Relaxed surfaces of Lu3Cu3AlSi2 (Cmc21)

Miller indices refer to the conventional cell with roughly a = 12.5 Å, b = 7.2 Å, c = 7.0 Å. A slab's termination, or an adsorbate's site, needn't be the most stable one. Unless it was free, the lattice is the bulk crystal's, which may come from another functional.

A (011) slab (10 Al, 30 Cu, 30 Lu and 20 Si atoms), relaxed in r2SCAN with the first 24 atoms held:
90
Lattice="10.0572 0 0 0 12.5106 0 0 0 26.5316" pbc="T T F"
Si 4.741 4.197 11.262
Si 4.741 8.314 11.262
Al 4.759 0 11.371
Cu 2.668 0 12.647
Cu 2.838 4.151 12.755
Cu 2.838 8.36 12.755
Si 8.032 2.058 12.963
Al 8.14 6.255 12.982
Si 8.032 10.452 12.963
Lu 5.075 6.255 13.244
Lu 10.005 0 13.34
Lu 5.02 2.166 13.325
Lu 0.031 4.09 13.287
Lu 0.031 8.421 13.287
Lu 5.02 10.345 13.325
Cu 6.893 0 13.434
Cu 6.997 4.151 13.606
Cu 6.997 8.36 13.606
Si 2.172 2.058 13.776
Si 2.172 10.452 13.776
Al 2.189 6.255 13.884
Cu 0.098 6.255 15.161
Cu 0.269 2.104 15.269
Cu 0.269 10.406 15.269
Al 3.475 6.255 8.033
Lu 0.43 6.255 8.144
Lu 0.46 2.056 8.204
Si 3.463 2.056 8.183
Lu 5.423 4.045 8.218
Lu 5.423 8.466 8.218
Lu 0.46 10.454 8.204
Si 3.463 10.455 8.183
Lu 5.423 0 8.255
Cu 8.544 0 8.358
Cu 8.602 4.124 8.461
Cu 8.602 8.387 8.461
Cu 2.412 4.144 8.711
Al 7.467 6.255 8.71
Cu 2.412 8.367 8.711
Cu 2.472 0 8.788
Si 7.511 2.065 8.839
Si 7.511 10.446 8.839
Cu 5.283 6.255 10.086
Cu 5.321 2.098 10.153
Si 0.426 4.193 10.188
Si 0.426 8.318 10.188
Cu 5.321 10.412 10.153
Al 0.491 0 10.321
Lu 7.552 0 10.88
Cu 9.424 2.133 10.912
Lu 2.494 2.161 10.871
Lu 7.485 4.149 10.927
Lu 2.474 6.255 10.869
Cu 9.468 6.255 10.86
Lu 7.485 8.362 10.927
Lu 2.494 10.35 10.871
Cu 9.424 10.377 10.912
Al 5.625 0 15.572
Si 5.524 4.202 15.572
Si 5.524 8.308 15.572
Lu 2.606 0 15.682
Lu 7.601 2.175 15.699
Lu 2.617 4.034 15.713
Lu 2.617 8.476 15.713
Lu 7.601 10.336 15.699
Lu 7.527 6.255 15.753
Cu 4.549 6.255 16.3
Al 9.689 0 16.387
Si 9.725 4.201 16.397
Si 9.725 8.31 16.397
Cu 4.723 2.078 16.479
Cu 4.723 10.433 16.479
Cu 7.555 0 17.675
Cu 7.545 4.162 17.718
Cu 7.545 8.348 17.718
Si 2.658 2.032 17.982
Al 2.718 6.255 18.031
Si 2.658 10.479 17.982
Cu 1.54 4.132 18.136
Cu 1.54 8.378 18.136
Cu 1.525 0 18.154
Lu 9.667 2.109 18.314
Lu 9.677 6.255 18.304
Lu 9.667 10.401 18.314
Si 6.675 2.031 18.411
Si 6.675 10.48 18.411
Lu 4.659 0 18.488
Lu 4.653 3.972 18.464
Al 6.491 6.255 18.524
Lu 4.653 8.538 18.464

A (011) slab (10 Al, 30 Cu, 30 Lu and 20 Si atoms), relaxed in r2SCAN with the first 33 atoms held:
90
Lattice="10.0572 0 0 0 12.5106 0 0 0 27.7005" pbc="T T F"
Cu 2.668 0 12.539
Cu 2.838 4.151 12.647
Cu 2.838 8.36 12.647
Si 8.032 2.058 12.855
Al 8.14 6.255 12.874
Si 8.032 10.452 12.855
Lu 5.075 6.255 13.136
Lu 10.005 0 13.232
Lu 5.02 2.166 13.217
Lu 0.031 4.09 13.179
Lu 0.031 8.421 13.179
Lu 5.02 10.345 13.217
Cu 6.893 0 13.326
Cu 6.997 4.151 13.498
Cu 6.997 8.36 13.498
Si 2.172 2.058 13.668
Si 2.172 10.452 13.668
Al 2.189 6.255 13.776
Cu 0.098 6.255 15.053
Cu 0.269 2.104 15.161
Cu 0.269 10.406 15.161
Al 5.57 0 15.388
Si 5.463 4.197 15.369
Si 5.463 8.314 15.369
Lu 2.506 0 15.649
Lu 7.518 2.166 15.692
Lu 2.451 4.09 15.731
Lu 7.436 6.255 15.746
Lu 2.451 8.421 15.731
Lu 7.518 10.345 15.692
Cu 4.323 6.255 15.839
Cu 4.427 2.104 16.012
Cu 4.427 10.406 16.012
Al 3.424 6.255 7.92
Si 3.367 2.048 8.038
Lu 0.374 6.255 8.022
Si 3.367 10.462 8.038
Lu 5.329 0 8.116
Lu 5.368 4.019 8.074
Lu 5.368 8.491 8.074
Lu 0.346 2.048 8.168
Lu 0.346 10.462 8.168
Cu 8.522 4.13 8.343
Cu 8.522 8.381 8.343
Cu 2.329 0 8.599
Cu 2.35 4.144 8.591
Al 7.4 6.255 8.583
Cu 2.35 8.366 8.591
Si 7.451 2.068 8.737
Si 7.451 10.443 8.737
Cu 5.234 6.255 9.934
Cu 5.29 2.1 10.026
Cu 5.29 10.411 10.026
Si 0.365 4.199 10.067
Si 0.365 8.312 10.067
Al 0.551 0 10.34
Lu 7.549 0 10.685
Cu 9.419 6.255 10.739
Cu 9.39 2.128 10.796
Lu 2.468 2.171 10.76
Lu 7.406 4.151 10.829
Lu 2.396 6.255 10.756
Lu 7.406 8.36 10.829
Lu 2.468 10.339 10.76
Cu 9.39 10.383 10.796
Si 4.605 4.211 11.047
Si 4.605 8.3 11.047
Al 4.671 0 11.175
Si 9.615 4.206 16.126
Si 9.615 8.305 16.126
Al 9.73 0 16.319
Cu 7.803 0 17.757
Cu 7.881 4.163 17.829
Cu 7.881 8.348 17.829
Si 2.883 1.996 17.933
Si 2.883 10.514 17.933
Cu 1.691 0 18.13
Lu 0.01 6.255 18.052
Al 3.046 6.255 18.053
Lu 9.974 2.229 18.155
Lu 5.045 3.912 18.192
Lu 5.045 8.598 18.192
Lu 9.974 10.281 18.155
Lu 4.943 0 18.308
Cu 2.07 4.111 18.416
Cu 2.07 8.4 18.416
Si 7.074 2.031 18.54
Si 7.074 10.479 18.54
Al 7.044 6.255 18.797
Cu 4.807 6.255 19.716

A (312) slab (10 Al, 30 Cu, 30 Lu and 20 Si atoms), relaxed in r2SCAN with the first 24 atoms held:
90
Lattice="10.0755 0 0 0.0365 12.4664 0 0 0 26.542" pbc="T T F"
Si 7.21 0.027 11.31
Si 7.201 8.311 11.342
Al 7.29 4.114 11.368
Cu 5.194 8.274 12.656
Cu 5.302 0.012 12.801
Cu 5.29 4.148 12.825
Si 0.448 6.198 13.009
Si 0.493 10.381 12.976
Al 0.492 2.111 13.079
Lu 2.518 4.212 13.315
Lu 7.594 10.398 13.296
Lu 2.513 12.4 13.316
Lu 7.469 2.007 13.393
Lu 7.484 6.286 13.365
Lu 2.43 8.287 13.413
Cu 9.332 4.18 13.521
Cu 9.51 8.304 13.634
Cu 9.498 12.441 13.657
Si 4.645 6.253 13.828
Si 4.6 2.071 13.86
Al 4.726 10.34 13.886
Cu 2.592 2.033 15.174
Cu 2.737 6.238 15.319
Cu 2.725 10.374 15.343
Al 5.928 2.087 8.102
Lu 2.888 2.083 8.228
Lu 2.947 6.213 8.247
Si 5.954 6.213 8.233
Lu 2.965 10.37 8.208
Si 5.961 10.369 8.201
Lu 7.97 4.211 8.281
Lu 7.858 8.27 8.27
Lu 7.928 12.424 8.259
Cu 1.004 8.242 8.447
Cu 1.012 0.03 8.516
Cu 0.99 4.153 8.466
Cu 4.901 4.171 8.807
Cu 4.936 8.297 8.789
Al 10.036 10.366 8.806
Cu 4.907 12.437 8.76
Si 9.977 2.08 8.881
Si 9.999 6.225 8.892
Cu 7.819 2.043 10.134
Cu 7.806 6.256 10.19
Cu 7.781 10.377 10.17
Si 2.922 12.449 10.235
Si 2.911 4.139 10.252
Al 2.942 8.325 10.345
Cu 1.86 2.056 10.913
Lu 4.928 2.056 10.924
Lu 10.063 4.154 10.946
Lu 4.972 6.168 10.918
Lu 5.012 10.448 10.904
Lu 9.952 0.016 10.98
Cu 1.847 6.205 10.966
Lu 9.964 8.284 10.968
Cu 1.849 10.43 10.953
Si 7.978 4.147 15.535
Si 8.007 12.422 15.608
Lu 5.043 0.059 15.748
Lu 5.115 4.187 15.747
Lu 10.075 6.139 15.735
Al 8.096 8.341 15.727
Lu 0.041 10.454 15.737
Lu 9.98 2.06 15.833
Lu 5.06 8.197 15.765
Si 2.112 8.292 16.438
Cu 6.97 10.4 16.358
Si 2.108 0.032 16.453
Al 2.157 4.087 16.455
Cu 7.198 6.204 16.548
Cu 7.2 2.081 16.579
Cu 10.078 8.27 17.675
Cu 10.031 0.011 17.78
Cu 10.073 4.14 17.85
Si 5.137 10.358 17.997
Al 5.094 2.1 18.117
Si 5.144 6.22 18.064
Cu 4.005 4.2 18.249
Cu 3.989 8.292 18.156
Cu 4.01 12.43 18.184
Lu 2.15 10.381 18.314
Lu 2.071 6.243 18.368
Si 9.141 6.278 18.444
Lu 2.002 2.04 18.461
Lu 7.216 4.219 18.526
Al 9.111 10.31 18.504
Lu 7.139 12.432 18.479
Si 9.076 2.067 18.558
Lu 7.048 8.236 18.559

A (001) slab (4 Al, 12 Cu, 12 Lu and 8 Si atoms), relaxed in r2SCAN with the first 14 atoms held:
36
Lattice="7.189 0 0 3.5945 6.2553 0 0 0 27.9192" pbc="T T F"
Cu 8.378 2.104 11.333
Cu 4.783 4.151 11.333
Si 5.973 2.058 11.597
Si 9.568 4.197 11.597
Al 2.442 0 11.686
Lu 7.12 0 13.247
Lu 3.622 2.166 13.266
Lu 7.216 4.09 13.266
Cu 2.359 0 14.653
Cu 6 2.104 14.849
Cu 2.406 4.151 14.849
Si 1.216 2.058 15.113
Si 4.81 4.197 15.113
Al 4.747 0 15.203
Al 4.79 0 7.947
Cu 2.323 0 8.15
Cu 6.033 2.155 8.121
Cu 2.439 4.101 8.121
Si 1.207 2.077 8.305
Si 4.802 4.178 8.305
Lu 7.171 0 9.77
Lu 3.607 2.088 9.773
Lu 7.202 4.167 9.773
Cu 4.835 0 11.398
Lu 0.053 0 16.743
Lu 3.576 2.183 16.769
Lu 7.17 4.073 16.769
Cu 4.821 0 18.247
Cu 8.38 2.095 18.514
Cu 4.785 4.16 18.514
Al 2.436 0 18.744
Si 5.97 2.063 18.675
Si 9.565 4.192 18.675
Lu 7.086 0 20.2
Lu 3.635 2.181 20.23
Lu 7.229 4.074 20.23

A (201) slab (6 Al, 18 Cu, 18 Lu and 12 Si atoms), relaxed in r2SCAN with the first 20 atoms held:
54
Lattice="7.189 0 0 3.5945 9.4125 0 0 0 28.9312" pbc="T T F"
Al 2.442 3.796 11.963
Lu 3.567 6.683 12.294
Cu 6 0.034 12.493
Si 4.81 9.28 12.703
Lu 7.12 2.63 13
Cu 8.378 5.459 13.301
Si 5.973 5.231 13.442
Lu 7.162 7.961 13.732
Cu 2.359 1.579 13.935
Al 4.747 1.169 14.3
Lu 3.622 4.055 14.631
Cu 4.783 6.819 14.83
Si 9.568 6.652 15.04
Lu 0.069 0.003 15.337
Cu 6 2.831 15.638
Si 1.216 2.603 15.779
Lu 7.216 5.334 16.069
Cu 8.424 8.364 16.272
Al 6.037 7.953 16.637
Lu 3.567 1.427 16.968
Lu 7.287 2.423 7.732
Si 8.441 4.946 8.094
Cu 6.139 5.003 8.216
Lu 7.305 7.809 8.445
Cu 4.815 1.099 8.733
Si 2.396 0.951 8.813
Lu 3.592 3.736 9.024
Cu 9.538 6.477 9.549
Al 4.747 6.405 9.567
Lu 3.552 9.25 9.893
Cu 1.208 2.624 10.19
Si 5.981 2.522 10.302
Lu 7.225 5.258 10.755
Cu 5.983 8.151 10.889
Si 8.394 7.882 11.126
Lu 3.638 1.212 11.444
Cu 4.822 4.178 11.61
Cu 2.385 4.217 17.146
Si 4.775 4.035 17.306
Lu 3.531 6.784 17.654
Cu 1.208 0.224 17.965
Si 9.552 9.363 18.141
Lu 7.074 2.699 18.327
Cu 5.946 5.751 18.48
Al 8.326 5.337 19.007
Lu 7.137 8.148 19.403
Cu 4.788 1.414 19.586
Si 2.417 1.391 19.837
Lu 3.665 4.045 19.871
Cu 9.753 6.811 20.225
Si 4.882 6.68 20.541
Lu 3.787 9.342 20.573
Cu 8.235 3.139 20.657
Al 6.484 4.819 20.765
